Relaxed structures from a DFT study of interstitial F next to interstitial O in SiGe (F-43m)

They can include metastable forms and reference structures, such as a clean host or a free molecule. Learned potentials proposed many of the starting structures, and made any amorphous part.

A periodic cell (FGe128OSi128, charge -1), relaxed in DD-r2SCAN (7.7% exact exchange):
258
Lattice="-11.0769 11.0769 11.0769 11.0769 -11.0769 11.0769 11.0769 11.0769 -11.0769" pbc="T T T"
Si 9.69 9.696 -9.692
Si 9.682 6.933 -6.92
Si 15.226 6.922 -6.921
Si 6.925 9.69 -6.922
Si 9.69 12.459 -6.922
Ge 8.307 5.54 -5.533
Ge 13.844 5.536 -5.536
Ge 5.541 8.306 -5.536
Ge 11.075 8.308 -5.533
Ge 8.309 11.073 -5.536
Ge 5.545 13.841 -5.541
Si 4.155 9.689 -4.152
Si 6.925 12.459 -4.152
Si 4.156 4.158 -4.15
Si 9.694 4.155 -4.149
Si 6.924 6.925 -4.146
Si 12.459 6.921 -4.149
Si 9.69 9.691 -4.146
Ge 2.768 2.772 -2.77
Ge 8.307 2.777 -2.76
Ge 5.538 5.541 -2.762
Ge 11.073 5.542 -2.76
Ge 16.613 5.536 -2.767
Ge 2.774 8.304 -2.765
Ge 8.304 8.311 -2.756
Ge 13.838 8.308 -2.76
Ge 5.536 11.078 -2.768
Ge 11.074 11.076 -2.762
Ge 8.31 13.841 -2.765
Si 4.155 1.387 -1.384
Si 9.694 1.385 -1.384
Si 12.465 4.15 -1.388
Si 1.388 4.158 -1.381
Si 6.929 4.167 -1.371
Si 4.171 6.932 -1.366
Si 9.688 6.927 -1.369
Si 15.23 6.921 -1.384
Si 6.916 9.699 -1.372
Si 12.448 9.686 -1.371
Si 9.683 12.444 -1.366
Si 4.134 12.481 -1.418
Ge 2.659 11.108 -0.106
Ge 5.507 13.956 -0.106
Ge 2.784 0.003 0.015
Ge 8.308 0.001 0.002
Ge 0.005 2.77 0.004
Ge 5.539 2.772 -0.002
Ge 11.076 2.771 0
Ge 16.615 2.767 -0.005
Ge 2.776 5.542 0.004
Ge 13.844 5.539 0
Ge 8.291 5.566 0.028
Ge 5.548 8.32 0.034
Ge 11.049 8.324 0.028
Ge 8.295 11.067 0.034
Ge 2.758 16.634 -0.008
Ge -0.001 19.389 0.003
Si 4.009 9.718 1.238
Si 6.897 12.606 1.238
Si 4.159 -1.385 1.392
Si 9.687 -1.386 1.39
Si 1.389 1.387 1.391
Si 6.922 1.386 1.384
Si 12.465 1.383 1.382
Si 18.001 1.384 1.38
Si -1.382 4.156 1.385
Si 4.161 4.156 1.388
Si 9.694 4.159 1.383
Si 15.232 4.15 1.382
Si 1.395 6.931 1.39
Si 12.456 6.921 1.383
Si -1.386 9.691 1.385
Si 1.36 12.48 1.373
Si 4.134 15.255 1.373
Si 1.377 18.009 1.387
Si 6.966 6.973 1.462
Si 9.642 9.649 1.462
Ge 5.257 11.357 2.386
Ge 2.768 -2.767 2.773
Ge 8.305 -2.77 2.775
Ge 19.381 -2.766 2.768
Ge 0 0 2.771
Ge 5.537 0.003 2.771
Ge 11.078 -0.002 2.767
Ge 16.624 -0.009 2.765
Ge 13.869 2.746 2.768
Ge -2.768 2.768 2.767
Ge 2.772 2.773 2.773
Ge 8.308 2.772 2.766
Ge 0.003 5.542 2.767
Ge 5.551 5.539 2.764
Ge 11.125 5.49 2.771
Ge -2.769 8.31 2.775
Ge 2.777 8.33 2.772
Ge 13.843 8.307 2.766
Ge -0.004 11.081 2.765
Ge 11.076 11.064 2.764
Ge -2.772 13.847 2.773
Ge 8.285 13.838 2.772
Ge 2.732 13.883 2.762
Ge -0.018 16.633 2.769
O 6.479 10.136 2.887
Ge 8.342 8.273 2.958
Si 9.689 1.383 4.146
Si 4.113 12.502 4.141
Si 1.359 15.256 4.15
Si 9.693 -4.156 4.155
Si 15.233 -4.152 4.155
Si 1.382 -1.384 4.158
Si 6.911 -1.387 4.151
Si 12.462 -1.387 4.151
Si 4.152 1.386 4.158
Si 15.246 1.369 4.153
Si 12.494 4.12 4.151
Si -4.152 4.152 4.151
Si 1.379 4.151 4.156
Si 6.928 4.153 4.158
Si 9.77 6.845 4.169
Si -1.383 6.922 4.155
Si 4.162 6.909 4.151
Si -4.152 9.703 4.151
Si 1.377 9.698 4.155
Si 12.462 9.687 4.158
Si -1.384 12.465 4.156
Si -4.155 15.233 4.158
Si 6.901 9.714 4.403
F 5.743 10.872 5.064
Ge 8.308 -5.539 5.54
Ge 13.849 -5.536 5.538
Ge 5.532 -2.771 5.542
Ge 11.078 -2.771 5.537
Ge 2.767 0 5.542
Ge 8.292 0.002 5.523
Ge 13.851 -0.008 5.536
Ge -0.003 2.765 5.538
Ge 5.537 2.771 5.54
Ge 11.082 2.758 5.53
Ge -2.768 5.537 5.537
Ge 2.761 5.54 5.532
Ge 8.34 5.504 5.55
Ge 13.856 5.533 5.53
Ge 0 8.307 5.54
Ge 11.11 8.275 5.55
Ge -2.768 11.082 5.542
Ge 2.774 11.063 5.538
Ge -5.539 13.848 5.542
Ge 0.002 13.848 5.541
Ge 5.551 13.841 5.538
Ge 5.551 8.175 5.615
Ge 8.44 11.064 5.615
Si 9.691 -6.923 6.929
Si 6.92 -4.157 6.924
Si 12.466 -4.154 6.925
Si 4.147 -1.387 6.928
Si 9.666 -1.388 6.897
Si 1.38 1.382 6.927
Si 6.917 1.382 6.922
Si 12.457 1.378 6.909
Si -1.385 4.148 6.925
Si 9.704 4.127 6.934
Si 4.151 4.156 6.923
Si 15.237 4.158 6.909
Si -4.151 6.949 6.897
Si 1.384 6.924 6.929
Si 12.488 6.911 6.934
Si 4.159 9.646 6.925
Si -6.922 9.697 6.922
Si -1.382 9.695 6.924
Si -4.152 12.468 6.928
Si 1.39 12.452 6.918
Si 6.969 12.456 6.925
Si 4.162 15.224 6.918
Si 6.951 6.845 6.97
Si 9.77 9.664 6.97
Ge 8.305 -8.297 8.323
Ge 11.079 -5.537 8.308
Ge 8.304 -2.771 8.306
Ge 5.535 -0.002 8.308
Ge 11.035 0.002 8.265
Ge 2.766 2.77 8.307
Ge 8.302 2.758 8.314
Ge 13.833 2.782 8.282
Ge -0.002 5.536 8.308
Ge 5.54 5.503 8.341
Ge 11.079 5.536 8.307
Ge -5.541 5.58 8.265
Ge -8.297 8.312 8.314
Ge -2.768 8.311 8.306
Ge 2.758 8.31 8.323
Ge 8.317 8.297 8.312
Ge -5.537 11.08 8.308
Ge 0.002 11.078 8.31
Ge 5.548 11.067 8.289
Ge 2.775 13.84 8.304
Si 12.399 -1.388 9.627
Si -4.151 4.216 9.627
Si 9.698 -9.689 9.695
Si 6.926 -6.915 9.702
Si 9.691 -4.155 9.693
Si 6.92 -1.387 9.692
Si 4.151 1.382 9.693
Si 9.682 1.378 9.69
Si 1.379 4.15 9.696
Si 6.92 4.13 9.716
Si 12.458 4.156 9.69
Si -6.917 6.932 9.69
Si -1.384 6.924 9.693
Si 4.15 6.917 9.695
Si 9.695 6.919 9.698
Si -9.669 9.695 9.716
Si -4.152 9.695 9.692
Si 1.376 9.689 9.702
Si 6.925 9.69 9.687
Si 4.165 12.449 9.681
Ge 8.306 -5.532 11.084
Ge 5.536 -2.77 11.078
Ge 11.075 -2.77 11.075
Ge 2.766 -0.001 11.075
Ge 8.304 -0.006 11.08
Ge -0.004 2.762 11.081
Ge 5.535 2.754 11.092
Ge 11.058 2.779 11.069
Ge -2.769 5.54 11.075
Ge 2.768 5.533 11.08
Ge 8.302 5.538 11.08
Ge -5.533 8.311 11.08
Ge -0.007 8.309 11.084
Ge 5.538 8.306 11.073
Ge 2.771 11.077 11.072
Ge 8.309 11.076 11.073
Si 6.924 -4.149 12.466
Si 4.151 -1.384 12.461
Si 1.382 1.377 12.465
Si 6.922 1.378 12.469
Si -1.393 4.143 12.467
Si 4.151 4.149 12.468
Si 9.682 4.161 12.464
Si -4.153 6.924 12.462
Si 1.382 6.92 12.462
Si 6.919 6.924 12.462
Si 4.154 9.69 12.457
Ge 5.539 -5.54 13.844
Ge 5.535 0.001 13.848
Ge 2.765 2.766 13.85
Ge -5.543 5.542 13.842
Ge -0.004 5.535 13.844
Ge 5.538 5.538 13.848
Ge 2.77 8.305 13.844
Si 4.155 -4.151 15.223
Si -1.371 1.376 15.228
Si 4.152 1.385 15.235
Si -4.161 4.161 15.232
Si 1.387 4.159 15.233
Ge 5.536 -2.754 16.6
Ge 2.767 0.001 16.616
Ge -0.002 2.777 16.609
Si 1.382 1.387 18
Ge 0.035 -0.002 19.418

A periodic cell (FGe128OSi128, charge +1), relaxed in r2SCAN:
258
Lattice="-11.0934 11.0934 11.0934 11.0934 -11.0934 11.0934 11.0934 11.0934 -11.0934" pbc="T T T"
Si 9.706 9.705 -9.707
Ge 8.319 8.319 -8.321
Ge 8.322 13.862 -8.323
Si 12.479 9.705 -6.937
Si 9.707 12.476 -6.938
Ge 11.098 8.31 -5.555
Ge 8.321 11.091 -5.551
Ge 8.32 5.55 -5.543
Si 6.93 6.936 -4.158
Si 12.479 6.919 -4.169
Si 4.16 9.707 -4.159
Si 9.702 9.688 -4.175
Si 6.931 12.476 -4.166
Si 4.173 4.158 -4.147
Si 15.219 4.161 -4.122
Ge 5.472 16.663 -2.854
Ge 2.774 2.775 -2.771
Ge 8.318 2.774 -2.775
Ge 19.413 2.767 -2.768
Ge 5.553 5.549 -2.766
Ge 11.091 5.542 -2.775
Ge 16.635 5.539 -2.759
Ge 2.779 8.321 -2.768
Ge 8.317 8.323 -2.768
Ge 13.877 8.294 -2.791
Ge 5.547 11.097 -2.772
Ge 11.111 11.063 -2.799
Ge 13.844 2.77 -2.75
Si 6.822 15.26 -1.494
Si 4.158 1.389 -1.386
Si 9.704 1.388 -1.388
Si 15.252 1.385 -1.385
Si 20.801 1.382 -1.383
Si 1.391 4.159 -1.383
Si 6.934 4.159 -1.385
Si 12.464 4.159 -1.373
Si 18.029 4.153 -1.382
Si 4.164 6.936 -1.382
Si 9.703 6.929 -1.391
Si 15.255 6.922 -1.378
Si 1.388 9.708 -1.385
Si 6.932 9.716 -1.38
Si 12.497 9.669 -1.402
Si 9.663 12.438 -1.433
Si 4.155 12.481 -1.39
Si 4.148 18.032 -1.394
Ge 8.315 0.005 -0.003
Ge 13.865 -0.001 0
Ge 0.01 2.762 -0.001
Ge 5.546 2.774 -0.001
Ge 11.083 2.771 0.007
Ge 16.639 2.769 0.002
Ge 2.777 5.548 0.001
Ge 8.317 5.546 -0.001
Ge 13.863 5.54 0.004
Ge 0.004 8.32 0.002
Ge 5.549 8.324 0.006
Ge 11.096 8.308 -0.006
Ge 2.774 11.094 0
Ge 8.32 11.091 0.031
Ge 0.002 13.877 0.007
Ge 5.532 13.883 -0.006
Ge 2.768 16.645 -0.003
Ge -0.002 19.414 -0.001
Si 9.702 -1.374 1.388
Si 15.249 -1.387 1.388
Si 1.394 1.379 1.387
Si 6.93 1.389 1.386
Si 12.479 1.386 1.384
Si 18.026 1.383 1.387
Si -1.371 4.144 1.387
Si 4.161 4.161 1.386
Si 9.696 4.159 1.386
Si 15.252 4.155 1.386
Si 1.39 6.933 1.387
Si 6.934 6.933 1.386
Si 12.477 6.926 1.387
Si -1.382 9.707 1.386
Si 4.159 9.71 1.388
Si 9.716 9.69 1.389
Si 1.387 12.48 1.384
Si 6.923 12.506 1.391
Si -1.386 15.264 1.386
Si 4.147 15.258 1.388
Si 1.384 18.029 1.386
Ge 2.772 -2.773 2.771
Ge 8.327 -2.759 2.786
Ge 13.859 -2.77 2.774
Ge 0.001 -0.003 2.771
Ge 5.546 0 2.771
Ge 11.095 0.004 2.775
Ge 16.638 -0.002 2.773
Ge 2.775 2.772 2.771
Ge 8.317 2.772 2.774
Ge 13.864 2.771 2.771
Ge 0.004 5.544 2.771
Ge 5.547 5.547 2.772
Ge 11.079 5.546 2.767
Ge 16.641 5.54 2.769
Ge -2.767 8.318 2.769
Ge 2.775 8.321 2.773
Ge 8.317 8.317 2.776
Ge 13.867 8.309 2.77
Ge 0.001 11.095 2.771
Ge 5.543 11.1 2.774
Ge 2.769 13.864 2.775
Ge 0 16.643 2.774
Ge 5.532 16.633 2.786
Ge 8.173 13.836 2.952
Si 12.463 4.157 4.143
Si -1.384 12.497 4.143
Si 4.154 -4.155 4.164
Si 6.928 -1.381 4.164
Si 12.478 -1.38 4.167
Si 18.025 -1.39 4.158
Si 4.161 1.387 4.156
Si 9.707 1.389 4.158
Si 15.252 1.384 4.156
Si 1.391 4.16 4.155
Si 6.935 4.162 4.157
Si 18.025 4.155 4.154
Si -1.382 6.934 4.154
Si 4.162 6.935 4.158
Si 9.703 6.932 4.163
Si 15.249 6.925 4.152
Si -4.153 9.71 4.152
Si 1.388 9.708 4.156
Si 6.934 9.71 4.158
Si 12.482 9.701 4.161
Si 4.153 12.482 4.167
Si 9.712 12.461 4.187
Si -4.159 15.256 4.163
Si 1.384 15.252 4.158
Si -1.389 18.024 4.157
Si 9.683 -4.072 4.268
Si 6.845 15.277 4.269
Ge 5.548 -2.775 5.549
Ge 16.637 -2.773 5.545
Ge 2.779 -0.006 5.54
Ge 8.328 0.001 5.544
Ge 13.869 0.004 5.55
Ge 0.001 2.772 5.537
Ge 5.556 2.768 5.539
Ge 11.091 2.774 5.545
Ge 16.638 2.771 5.539
Ge 2.775 5.546 5.542
Ge 8.316 5.546 5.55
Ge 13.84 5.546 5.519
Ge -2.78 5.553 5.531
Ge 0.002 8.322 5.539
Ge 5.545 8.322 5.545
Ge 11.092 8.316 5.548
Ge -2.773 11.119 5.519
Ge 2.768 11.091 5.55
Ge -5.544 13.868 5.548
Ge -0.001 13.869 5.545
Ge 2.772 16.631 5.544
Ge 13.888 -5.552 5.562
Ge 8.306 -5.533 5.59
Ge 11.103 -2.719 5.61
Ge 8.325 11.072 5.562
Ge 5.492 13.856 5.61
Si 9.706 -6.933 6.947
Si 12.487 -4.161 6.941
Si 4.163 -1.39 6.931
Si 1.39 1.383 6.918
Si 6.947 1.388 6.925
Si 12.476 1.389 6.934
Si -1.391 4.164 6.911
Si 4.178 4.164 6.918
Si 9.707 4.162 6.932
Si 15.212 4.154 6.887
Si -4.173 6.946 6.903
Si 1.39 6.935 6.927
Si 6.93 6.936 6.935
Si 12.479 6.931 6.93
Si -1.381 9.748 6.887
Si 4.159 9.706 6.934
Si 9.709 9.693 6.946
Si -4.158 12.481 6.93
Si 1.384 12.483 6.934
Si 6.934 12.472 6.941
Si -1.389 15.252 6.932
Si 6.921 -4.149 6.962
Si 9.705 -1.353 6.972
Ge -2.797 8.394 8.24
Ge 11.099 -5.547 8.326
Ge 8.327 -2.769 8.334
Ge 5.572 -0.011 8.302
Ge 11.096 0.022 8.343
Ge -2.784 2.796 8.299
Ge 2.803 2.755 8.294
Ge 8.324 2.776 8.319
Ge 13.862 2.776 8.316
Ge 5.543 5.549 8.325
Ge 11.092 5.548 8.319
Ge -0.023 5.557 8.299
Ge 2.769 8.32 8.321
Ge 8.317 8.314 8.328
Ge -5.555 11.1 8.315
Ge -0.004 11.098 8.316
Ge 5.545 11.087 8.325
Ge 11.092 11.092 8.322
Si -1.394 7.044 9.599
Si 9.713 -4.163 9.712
Si 6.944 -1.389 9.716
Si 4.197 1.369 9.691
Si 9.707 1.402 9.72
Si 1.428 4.203 9.66
Si 6.937 4.163 9.702
Si 12.478 4.162 9.705
Si 4.15 6.935 9.713
Si 9.707 6.932 9.708
Si -4.165 9.718 9.7
Si 1.385 9.711 9.704
Si 6.93 9.702 9.711
Ge 0.395 2.377 10.767
Ge -2.957 5.73 10.802
Ge 2.924 -0.151 11.041
Ge 8.344 -5.571 11.092
Ge 5.6 -2.827 11.09
Ge 8.326 0.003 11.098
Ge 5.558 2.77 11.087
Ge 2.775 5.546 11.124
Ge 8.32 5.549 11.092
Ge -5.546 8.318 11.088
Ge -0.017 8.334 11.087
Ge 5.542 8.317 11.099
Ge -8.316 11.089 11.091
Ge 8.318 11.09 11.095
O -1.74 4.513 11.43
Si 6.968 -4.196 12.483
Si 4.244 -1.472 12.495
Si 1.593 1.18 12.453
Si 6.94 1.389 12.48
Si 4.176 4.15 12.482
Si -4.162 6.934 12.503
Si 1.36 6.944 12.484
Si 6.933 6.932 12.479
Si -6.932 9.705 12.479
F -0.254 3.026 12.677
Si -1.412 4.185 12.966
Ge 0.013 -0.012 13.849
Ge 2.784 2.759 13.849
Ge 5.557 -0.001 13.864
Ge 8.32 2.787 13.86
Ge 5.55 5.549 13.87
Ge 0.03 5.693 14.045
Si 4.165 1.384 15.255
Si 1.406 4.155 15.28
Si 4.156 6.932 15.251
Ge 5.536 -2.763 16.619
Ge 2.771 0.001 16.638
Ge -0.001 2.773 16.652
Si 4.158 -1.385 18.022
Si 1.389 1.384 18.032
Ge 2.766 -2.766 19.409
Si 1.384 -1.385 20.8

A periodic cell (FGe128OSi128, charge -1), relaxed in r2SCAN:
258
Lattice="-11.0934 11.0934 11.0934 11.0934 -11.0934 11.0934 11.0934 11.0934 -11.0934" pbc="T T T"
Si 9.705 9.711 -9.706
Si 9.696 6.943 -6.93
Si 15.249 6.932 -6.931
Si 6.935 9.704 -6.932
Si 9.704 12.477 -6.932
Ge 8.319 5.548 -5.541
Ge 13.864 5.544 -5.544
Ge 5.55 8.319 -5.544
Ge 11.091 8.32 -5.541
Ge 8.321 11.09 -5.544
Ge 5.554 13.861 -5.549
Si 4.162 4.164 -4.156
Si 9.708 4.161 -4.155
Si 6.934 6.935 -4.152
Si 12.478 6.931 -4.155
Si 4.162 9.704 -4.158
Si 9.704 9.705 -4.152
Si 6.936 12.478 -4.158
Ge 2.772 2.776 -2.774
Ge 8.319 2.781 -2.764
Ge 5.547 5.549 -2.766
Ge 16.638 5.545 -2.771
Ge 11.089 5.55 -2.764
Ge 2.778 8.317 -2.769
Ge 8.316 8.323 -2.761
Ge 13.859 8.32 -2.764
Ge 5.545 11.095 -2.772
Ge 11.09 11.093 -2.766
Ge 8.323 13.861 -2.769
Si 4.162 1.389 -1.386
Si 9.708 1.387 -1.386
Si 1.39 4.165 -1.383
Si 6.939 4.173 -1.373
Si 12.484 4.156 -1.39
Si 4.177 6.942 -1.368
Si 9.703 6.937 -1.371
Si 15.253 6.931 -1.386
Si 6.926 9.713 -1.374
Si 12.467 9.7 -1.373
Si 4.14 12.5 -1.42
Si 9.697 12.462 -1.368
Ge 2.663 11.125 -0.106
Ge 5.515 13.977 -0.106
Ge 2.788 0.003 0.015
Ge 8.32 0.001 0.002
Ge 0.005 2.774 0.004
Ge 5.547 2.776 -0.002
Ge 11.092 2.775 0
Ge 16.639 2.771 -0.005
Ge 13.864 5.547 0
Ge 2.78 5.551 0.004
Ge 8.303 5.574 0.027
Ge 5.556 8.332 0.034
Ge 11.065 8.336 0.027
Ge 8.307 11.083 0.034
Ge 2.762 16.659 -0.008
Ge -0.001 19.418 0.003
Si 4.015 9.732 1.24
Si 6.907 12.625 1.24
Si 4.166 -1.387 1.395
Si 9.701 -1.388 1.392
Si 1.391 1.389 1.393
Si 6.932 1.389 1.386
Si 12.483 1.385 1.384
Si 18.028 1.386 1.383
Si -1.384 4.163 1.387
Si 4.167 4.162 1.39
Si 9.708 4.165 1.386
Si 15.255 4.156 1.384
Si 1.397 6.941 1.393
Si 12.474 6.932 1.386
Si -1.388 9.705 1.387
Si 1.362 12.499 1.375
Si 4.14 15.278 1.375
Si 1.379 18.036 1.389
Si 6.976 6.983 1.464
Si 9.657 9.663 1.464
Ge 5.264 11.376 2.389
Ge 2.772 -2.772 2.777
Ge 8.317 -2.775 2.779
Ge 19.41 -2.77 2.772
Ge 0 0 2.775
Ge 5.545 0.003 2.775
Ge 11.094 -0.002 2.771
Ge 16.649 -0.009 2.77
Ge 13.89 2.75 2.772
Ge -2.772 2.772 2.771
Ge 2.776 2.777 2.777
Ge 8.32 2.776 2.77
Ge 5.56 5.547 2.768
Ge 11.142 5.498 2.776
Ge 0.003 5.55 2.772
Ge -2.773 8.323 2.779
Ge 2.781 8.342 2.777
Ge 13.864 8.319 2.77
Ge -0.004 11.097 2.769
Ge 11.092 11.08 2.768
Ge -2.776 13.868 2.777
Ge 2.735 13.904 2.766
Ge 8.297 13.858 2.777
Ge -0.018 16.658 2.773
O 6.491 10.148 2.889
Ge 8.355 8.285 2.962
Si 4.118 12.521 4.147
Si 9.708 -4.162 4.162
Si 15.256 -4.158 4.161
Si 1.384 -1.386 4.164
Si 6.922 -1.389 4.157
Si 12.481 -1.389 4.157
Si 4.159 1.388 4.164
Si 9.704 1.385 4.152
Si 15.269 1.371 4.159
Si 12.513 4.126 4.157
Si -4.158 4.159 4.157
Si 1.381 4.157 4.163
Si 6.938 4.159 4.165
Si -1.385 6.932 4.162
Si 4.168 6.919 4.157
Si 9.784 6.855 4.176
Si -4.158 9.718 4.157
Si 1.379 9.713 4.162
Si 12.48 9.701 4.165
Si -1.386 12.484 4.162
Si -4.161 15.255 4.164
Si 1.361 15.279 4.156
Si 6.913 9.727 4.409
F 5.751 10.889 5.073
Ge 8.32 -5.547 5.548
Ge 13.87 -5.544 5.546
Ge 11.095 -2.775 5.545
Ge 8.304 0.002 5.531
Ge 13.871 -0.008 5.544
Ge -0.003 2.77 5.546
Ge 5.545 2.775 5.548
Ge 11.099 2.762 5.538
Ge -2.772 5.545 5.545
Ge 2.765 5.548 5.54
Ge 13.877 5.541 5.538
Ge 0 8.319 5.548
Ge 2.778 11.08 5.546
Ge 0.002 13.869 5.55
Ge 5.56 13.862 5.546
Ge 5.541 -2.775 5.551
Ge 2.771 0 5.55
Ge 8.353 5.512 5.558
Ge 5.559 8.187 5.623
Ge 11.127 8.287 5.558
Ge -2.772 11.099 5.551
Ge 8.452 11.081 5.623
Ge -5.548 13.868 5.55
Si 9.705 -6.934 6.939
Si 6.93 -4.163 6.935
Si 12.485 -4.16 6.935
Si 4.153 -1.389 6.939
Si 9.68 -1.39 6.907
Si 1.382 1.384 6.937
Si 6.928 1.385 6.932
Si 12.475 1.38 6.919
Si 9.718 4.133 6.944
Si -1.388 4.155 6.935
Si 4.157 4.162 6.933
Si 15.26 4.164 6.919
Si 1.386 6.934 6.939
Si 12.506 6.921 6.944
Si -4.157 6.959 6.907
Si -6.932 9.712 6.932
Si -1.384 9.709 6.935
Si 4.165 9.66 6.935
Si -4.158 12.486 6.939
Si 1.392 12.471 6.928
Si 6.98 12.475 6.935
Si 4.168 15.247 6.928
Si 6.961 6.855 6.98
Si 9.784 9.678 6.98
Ge 8.317 -8.309 8.335
Ge 11.095 -5.545 8.32
Ge 8.316 -2.775 8.318
Ge 5.543 -0.002 8.32
Ge 11.051 0.002 8.277
Ge 2.77 2.774 8.32
Ge 8.315 2.763 8.327
Ge 13.854 2.786 8.294
Ge -0.002 5.544 8.32
Ge 11.095 5.544 8.32
Ge -5.549 5.588 8.277
Ge -8.31 8.325 8.327
Ge -2.772 8.323 8.318
Ge 2.762 8.322 8.335
Ge 8.33 8.31 8.325
Ge -5.545 11.096 8.32
Ge 0.002 11.095 8.322
Ge 5.556 11.083 8.301
Ge 2.779 13.861 8.316
Ge 5.549 5.511 8.354
Si 12.417 -1.39 9.642
Si -4.157 4.222 9.642
Si 9.713 -9.703 9.71
Si 6.936 -6.925 9.717
Si 9.705 -4.161 9.707
Si 6.93 -1.389 9.707
Si 4.157 1.384 9.707
Si 9.697 1.38 9.705
Si 6.93 4.136 9.73
Si 1.381 4.156 9.711
Si 12.477 4.163 9.704
Si -6.927 6.943 9.705
Si -1.386 6.934 9.707
Si 4.156 6.927 9.71
Si 9.71 6.93 9.712
Si -9.683 9.709 9.73
Si -4.159 9.71 9.707
Si 1.378 9.703 9.717
Si 6.935 9.705 9.701
Si 4.172 12.468 9.695
Ge 8.318 -5.54 11.1
Ge 5.545 -2.774 11.095
Ge 11.092 -2.774 11.091
Ge 2.77 -0.001 11.092
Ge 8.316 -0.006 11.096
Ge -0.004 2.766 11.098
Ge 5.543 2.758 11.108
Ge 11.074 2.784 11.085
Ge -2.773 5.548 11.091
Ge 2.772 5.541 11.097
Ge 8.315 5.547 11.096
Ge -5.542 8.323 11.096
Ge -0.007 8.321 11.1
Ge 5.547 8.318 11.089
Ge 2.775 11.094 11.088
Ge 8.321 11.093 11.089
Si 6.934 -4.155 12.485
Si 4.158 -1.386 12.479
Si 1.384 1.379 12.484
Si 6.933 1.38 12.488
Si -1.395 4.149 12.486
Si 4.157 4.155 12.486
Si 9.697 4.167 12.482
Si -4.159 6.934 12.48
Si 1.384 6.93 12.48
Si 6.929 6.935 12.48
Si 4.16 9.705 12.476
Ge 5.548 -5.548 13.864
Ge 5.543 0.001 13.868
Ge 2.769 2.77 13.87
Ge -0.004 5.543 13.865
Ge 5.546 5.546 13.868
Ge -5.551 5.551 13.862
Ge 2.774 8.318 13.864
Si 4.161 -4.157 15.246
Si -1.373 1.378 15.251
Si 4.158 1.387 15.257
Si -4.167 4.167 15.255
Si 1.389 4.165 15.256
Ge 5.544 -2.758 16.624
Ge 2.771 0.001 16.641
Ge -0.002 2.782 16.634
Si 1.384 1.389 18.026
Ge 0.035 -0.002 19.447
